Relaxed structures from a DFT study of SiCl4 adsorbed on AlN(0001), with three F for every four top Al atoms

They can include metastable forms and reference structures, such as a clean host or a free molecule. Learned potentials proposed many of the starting structures, and made any amorphous part.

A slab (Al48Cl4F9H9N48Si), relaxed in r2SCAN+rVV10 with the first 57 atoms held:
119
Lattice="10.7517 0 0 -5.3759 9.3113 0 0 0 32" pbc="T T F"
H 1.787 0.009 5
H -0.885 1.552 5
H 1.787 3.095 5
H 7.163 3.113 5
H 4.49 4.655 5
H 1.787 6.216 5
H 7.163 6.198 5
H -0.885 7.759 5
H 1.787 9.302 5
N 7.169 0.002 6.022
N 4.48 1.552 6.022
N 9.854 1.552 6.023
N 1.793 3.105 6.023
N 7.169 3.102 6.022
N -0.896 4.656 6.022
N 4.478 4.656 6.023
N -3.583 6.209 6.022
N 1.793 6.206 6.023
N -0.898 7.759 6.023
N 4.48 7.759 6.022
N -3.583 9.309 6.023
Al 3.621 0.064 6.586
Al 0.896 1.552 6.617
Al 6.199 1.552 6.586
Al 3.621 3.04 6.586
Al -1.755 3.167 6.586
Al 0.823 4.655 6.586
Al 6.272 4.656 6.617
Al -1.755 6.144 6.586
Al 3.621 6.271 6.586
Al 0.896 7.759 6.617
Al 6.199 7.759 6.586
Al 3.621 9.248 6.586
N 3.584 0 8.481
N 8.96 0 8.481
N 0.896 1.552 8.481
N 6.272 1.552 8.481
N -1.792 3.104 8.481
N 3.584 3.104 8.481
N 0.896 4.656 8.481
N 6.272 4.656 8.481
N -1.792 6.207 8.481
N 3.584 6.207 8.481
N -4.48 7.759 8.481
N 0.896 7.759 8.481
Al 1.792 0 9.069
Al 7.168 0 9.069
Al -0.896 1.552 9.069
Al 4.48 1.552 9.069
Al 1.792 3.104 9.069
Al 7.168 3.104 9.069
Al -0.896 4.656 9.069
Al 4.48 4.656 9.069
Al -3.584 6.207 9.069
Al 1.792 6.207 9.069
Al -0.896 7.759 9.069
Al 4.48 7.759 9.069
N 7.165 3.096 10.938
N 4.477 4.648 10.937
N -3.569 6.234 10.917
N 1.793 0.011 10.955
N 4.48 1.555 10.955
N 9.838 1.556 10.957
N 1.792 3.101 10.955
N -0.904 4.644 10.957
N 1.799 6.203 10.964
N -0.877 7.763 10.955
N 4.478 7.754 10.96
N 1.788 9.301 10.962
Al 0.871 1.558 11.548
Al 6.288 4.68 11.471
Al 6.272 1.544 11.564
Al 3.585 3.102 11.562
Al 8.938 3.105 11.604
Al 0.886 4.656 11.572
Al -1.783 6.211 11.563
Al 3.596 6.195 11.592
Al 0.909 7.745 11.614
Al -4.481 7.762 11.561
Al -1.779 9.31 11.561
Al 3.58 9.304 11.592
N 6.32 4.738 13.281
N 0.853 1.562 13.421
N 0.879 4.626 13.45
N -1.776 6.218 13.423
N -4.461 7.788 13.446
N 3.592 0.015 13.455
N 6.251 1.552 13.457
N 3.582 3.098 13.484
N 8.87 3.104 13.521
N 3.646 6.143 13.485
N 0.927 7.719 13.508
N 3.579 9.295 13.472
Al 1.784 0.025 13.939
Al 1.764 3.093 13.979
Al 7.028 3.177 13.999
Al 4.617 4.598 14.004
Al -3.555 6.23 14.023
Al 4.486 1.544 14.059
Al 9.808 1.548 14.116
Al -0.922 4.669 14.099
Al 1.834 6.143 14.122
Al -0.885 7.733 14.094
Al 4.496 7.74 14.1
Al 1.796 9.298 14.102
F 5.632 3.546 15.26
F 7.02 0.189 15.743
F 1.827 0.328 15.698
F 1.92 2.667 15.712
F -0.867 4.694 15.747
F 2.037 5.783 15.731
F 7.026 5.985 15.654
F 4.537 7.686 15.75
F -1.064 7.792 15.736
Cl -0.858 1.58 16.25
Cl 4.327 1.36 16.443
Si 2.253 1.451 17.018
Cl 2.103 3.009 18.314
Cl -3.443 9.227 18.299

A slab (Al48Cl4F9H9N48Si), relaxed in r2SCAN+rVV10 with the first 57 atoms held:
119
Lattice="10.7517 0 0 -5.3759 9.3113 0 0 0 32" pbc="T T F"
H 1.787 0.009 5
H -0.885 1.552 5
H 1.787 3.095 5
H 7.163 3.113 5
H 4.49 4.655 5
H 1.787 6.216 5
H 7.163 6.198 5
H -0.885 7.759 5
H 1.787 9.302 5
N 7.169 0.002 6.022
N 4.48 1.552 6.022
N 9.854 1.552 6.023
N 1.793 3.105 6.023
N 7.169 3.102 6.022
N -0.896 4.656 6.022
N 4.478 4.656 6.023
N -3.583 6.209 6.022
N 1.793 6.206 6.023
N -0.898 7.759 6.023
N 4.48 7.759 6.022
N -3.583 9.309 6.023
Al 3.621 0.064 6.586
Al 0.896 1.552 6.617
Al 6.199 1.552 6.586
Al 3.621 3.04 6.586
Al -1.755 3.167 6.586
Al 0.823 4.655 6.586
Al 6.272 4.656 6.617
Al -1.755 6.144 6.586
Al 3.621 6.271 6.586
Al 0.896 7.759 6.617
Al 6.199 7.759 6.586
Al 3.621 9.248 6.586
N 3.584 0 8.481
N 8.96 0 8.481
N 0.896 1.552 8.481
N 6.272 1.552 8.481
N -1.792 3.104 8.481
N 3.584 3.104 8.481
N 0.896 4.656 8.481
N 6.272 4.656 8.481
N -1.792 6.207 8.481
N 3.584 6.207 8.481
N -4.48 7.759 8.481
N 0.896 7.759 8.481
Al 1.792 0 9.069
Al 7.168 0 9.069
Al -0.896 1.552 9.069
Al 4.48 1.552 9.069
Al 1.792 3.104 9.069
Al 7.168 3.104 9.069
Al -0.896 4.656 9.069
Al 4.48 4.656 9.069
Al -3.584 6.207 9.069
Al 1.792 6.207 9.069
Al -0.896 7.759 9.069
Al 4.48 7.759 9.069
N 1.809 0.03 10.921
N 1.792 3.105 10.943
N 4.472 4.66 10.948
N 7.164 6.193 10.935
N 4.478 7.752 10.939
N 9.854 1.54 10.952
N 4.503 1.551 10.96
N 7.163 3.103 10.956
N -0.904 4.662 10.963
N 1.786 6.217 10.957
N -0.908 7.749 10.961
N 1.798 9.305 10.974
Al 0.894 4.654 11.536
Al -4.461 7.779 11.471
Al 3.593 0.007 11.573
Al 6.29 1.55 11.617
Al 0.892 1.556 11.557
Al 3.592 3.098 11.558
Al 8.956 3.095 11.564
Al 6.258 4.651 11.572
Al -1.82 6.207 11.597
Al 3.582 6.21 11.568
Al 0.878 7.766 11.585
Al 3.598 9.292 11.599
N -4.419 7.826 13.286
N 3.598 0.011 13.447
N 0.898 1.579 13.432
N -1.778 3.094 13.434
N 3.578 3.093 13.431
N 0.896 4.652 13.425
N 6.222 4.659 13.443
N 6.325 1.548 13.528
N -1.877 6.185 13.527
N 3.559 6.222 13.474
N 0.853 7.746 13.469
N 3.648 9.242 13.501
Al 1.801 0.023 14.011
Al 1.802 3.099 13.968
Al -0.916 4.638 14.001
Al 1.764 6.216 13.977
Al 7.007 6.252 14.034
Al 4.623 7.682 14.019
Al 9.862 1.536 14.084
Al 4.499 1.551 14.092
Al 7.192 3.148 14.102
Al 4.448 4.643 14.108
Al -0.945 7.767 14.119
Al 1.834 9.268 14.127
F 5.638 6.671 15.279
F -3.853 9.241 15.647
F 4.404 1.608 15.742
F 9.779 1.625 15.735
F 7.387 3.627 15.689
F 4.113 4.587 15.732
F -0.508 4.691 15.726
F 1.983 8.938 15.748
F 1.446 5.973 15.761
Cl -1.105 7.678 16.238
Cl 1.667 3.041 16.321
Si 0.839 4.893 17.002
Cl -0.646 4.616 18.343
Cl 2.298 5.565 18.253

A slab (Al48Cl4F9H9N48Si), relaxed in r2SCAN+rVV10 with the first 57 atoms held:
119
Lattice="10.7517 0 0 -5.3759 9.3113 0 0 0 32" pbc="T T F"
H 1.787 0.009 5
H -0.885 1.552 5
H 1.787 3.095 5
H 7.163 3.113 5
H 4.49 4.655 5
H 1.787 6.216 5
H 7.163 6.198 5
H -0.885 7.759 5
H 1.787 9.302 5
N 7.169 0.002 6.022
N 4.48 1.552 6.022
N 9.854 1.552 6.023
N 1.793 3.105 6.023
N 7.169 3.102 6.022
N -0.896 4.656 6.022
N 4.478 4.656 6.023
N -3.583 6.209 6.022
N 1.793 6.206 6.023
N -0.898 7.759 6.023
N 4.48 7.759 6.022
N -3.583 9.309 6.023
Al 3.621 0.064 6.586
Al 0.896 1.552 6.617
Al 6.199 1.552 6.586
Al 3.621 3.04 6.586
Al -1.755 3.167 6.586
Al 0.823 4.655 6.586
Al 6.272 4.656 6.617
Al -1.755 6.144 6.586
Al 3.621 6.271 6.586
Al 0.896 7.759 6.617
Al 6.199 7.759 6.586
Al 3.621 9.248 6.586
N 3.584 0 8.481
N 8.96 0 8.481
N 0.896 1.552 8.481
N 6.272 1.552 8.481
N -1.792 3.104 8.481
N 3.584 3.104 8.481
N 0.896 4.656 8.481
N 6.272 4.656 8.481
N -1.792 6.207 8.481
N 3.584 6.207 8.481
N -4.48 7.759 8.481
N 0.896 7.759 8.481
Al 1.792 0 9.069
Al 7.168 0 9.069
Al -0.896 1.552 9.069
Al 4.48 1.552 9.069
Al 1.792 3.104 9.069
Al 7.168 3.104 9.069
Al -0.896 4.656 9.069
Al 4.48 4.656 9.069
Al -3.584 6.207 9.069
Al 1.792 6.207 9.069
Al -0.896 7.759 9.069
Al 4.48 7.759 9.069
N 4.487 1.55 10.95
N 1.808 3.079 10.922
N 7.146 3.101 10.94
N -0.917 4.665 10.908
N 1.795 6.215 10.934
N -0.874 1.564 10.964
N 4.468 4.675 10.956
N 7.162 6.203 10.954
N -0.88 7.745 10.966
N 4.463 7.771 10.977
N -3.581 9.307 10.965
N 1.801 9.306 10.978
Al 8.944 3.126 11.526
Al 0.887 4.643 11.453
Al -1.77 9.306 11.548
Al 8.97 0.03 11.617
Al 6.272 1.546 11.59
Al 0.921 1.561 11.584
Al 3.594 3.11 11.563
Al 6.252 4.649 11.566
Al -1.794 6.191 11.569
Al 3.559 6.216 11.625
Al 0.918 7.742 11.609
Al 6.255 7.751 11.554
N 0.857 4.582 13.242
N 3.604 3.111 13.434
N 8.919 3.17 13.367
N 6.244 4.658 13.439
N 6.261 7.744 13.444
N -1.755 9.283 13.43
N 9.005 0.111 13.533
N 6.265 1.545 13.483
N 0.98 1.552 13.517
N -1.816 6.178 13.48
N 3.514 6.239 13.535
N 0.921 7.71 13.514
Al -0.836 1.743 14.023
Al 7.165 3.117 14.045
Al 1.827 3.218 14.041
Al 7.137 6.18 13.964
Al -0.872 7.711 14.009
Al -3.543 9.27 13.955
Al 7.181 0 14.117
Al 4.472 1.563 14.065
Al -0.798 4.618 14.085
Al 4.449 4.678 14.136
Al 1.673 6.013 14.139
Al 4.454 7.797 14.117
F -0.258 3.015 15.282
F 2.222 4.482 15.299
F 0.067 5.796 15.283
F 7.449 3.19 15.689
F -3.383 8.924 15.706
F 4.801 4.798 15.757
F 4.63 7.945 15.766
F -1.279 7.969 15.78
F 1.738 9.182 15.773
Cl 4.159 1.658 16.19
Cl -3.52 6.192 16.355
Si -2.515 7.966 16.997
Cl -1.149 7.2 18.315
Cl -3.636 9.025 18.317

A slab (Al48F9H9N48), relaxed in r2SCAN+rVV10 with the first 57 atoms held:
114
Lattice="10.7517 0 0 -5.3759 9.3113 0 0 0 28" pbc="T T F"
H 1.787 0.009 5
H -0.885 1.552 5
H 1.787 3.095 5
H 7.163 3.113 5
H 4.49 4.655 5
H 1.787 6.216 5
H 7.163 6.198 5
H -0.885 7.759 5
H 1.787 9.302 5
N 7.169 0.002 6.022
N 4.48 1.552 6.022
N 9.854 1.552 6.023
N 1.793 3.105 6.023
N 7.169 3.102 6.022
N -0.896 4.656 6.022
N 4.478 4.656 6.023
N -3.583 6.209 6.022
N 1.793 6.206 6.023
N -0.898 7.759 6.023
N 4.48 7.759 6.022
N -3.583 9.309 6.023
Al 3.621 0.064 6.586
Al 0.896 1.552 6.617
Al 6.199 1.552 6.586
Al 3.621 3.04 6.586
Al -1.755 3.167 6.586
Al 0.823 4.655 6.586
Al 6.272 4.656 6.617
Al -1.755 6.144 6.586
Al 3.621 6.271 6.586
Al 0.896 7.759 6.617
Al 6.199 7.759 6.586
Al 3.621 9.248 6.586
N 3.584 0 8.481
N 8.96 0 8.481
N 0.896 1.552 8.481
N 6.272 1.552 8.481
N -1.792 3.104 8.481
N 3.584 3.104 8.481
N 0.896 4.656 8.481
N 6.272 4.656 8.481
N -1.792 6.207 8.481
N 3.584 6.207 8.481
N -4.48 7.759 8.481
N 0.896 7.759 8.481
Al 1.792 0 9.069
Al 7.168 0 9.069
Al -0.896 1.552 9.069
Al 4.48 1.552 9.069
Al 1.792 3.104 9.069
Al 7.168 3.104 9.069
Al -0.896 4.656 9.069
Al 4.48 4.656 9.069
Al -3.584 6.207 9.069
Al 1.792 6.207 9.069
Al -0.896 7.759 9.069
Al 4.48 7.759 9.069
N 4.487 1.537 10.911
N 1.781 3.101 10.918
N 4.491 4.672 10.91
N 1.794 0.017 10.974
N 9.844 1.567 10.969
N 7.149 3.106 10.964
N -0.911 4.641 10.971
N -3.581 6.222 10.957
N 1.794 6.195 10.972
N -0.878 7.75 10.958
N 4.494 7.77 10.958
N 1.794 9.291 10.957
Al 3.612 0.002 11.55
Al 3.592 3.104 11.459
Al 3.611 6.207 11.547
Al 8.962 0.003 11.592
Al 6.257 1.53 11.554
Al 0.884 1.584 11.574
Al 8.925 3.104 11.623
Al 0.885 4.623 11.568
Al 6.258 4.677 11.562
Al -1.789 6.204 11.593
Al 0.905 7.747 11.599
Al -4.472 7.77 11.59
N 3.618 3.106 13.254
N 3.632 0.008 13.431
N 6.221 1.492 13.422
N 6.222 4.713 13.429
N 3.632 6.2 13.426
N 8.966 0.003 13.469
N 0.895 1.617 13.464
N 0.895 4.586 13.459
N -1.786 6.205 13.47
N 0.934 7.693 13.522
N -4.444 7.821 13.514
N 8.843 3.103 13.557
Al 1.847 0.093 13.883
Al 1.85 6.106 13.893
Al 6.968 3.101 13.995
Al 4.417 1.641 14.073
Al 9.838 1.561 14.119
Al 1.963 3.102 14.111
Al -0.912 4.646 14.116
Al 4.417 4.57 14.069
Al -3.577 6.212 14.095
Al -0.891 7.749 14.102
Al 4.484 7.769 14.095
Al 1.798 9.306 14.094
F 5.378 3.098 15.221
F 2.87 4.468 15.247
F 2.876 1.761 15.252
F 7.092 0.225 15.735
F 7.091 5.997 15.737
F 4.361 7.558 15.736
F -1.011 7.961 15.741
F -0.672 1.522 15.759
F -0.666 4.691 15.755
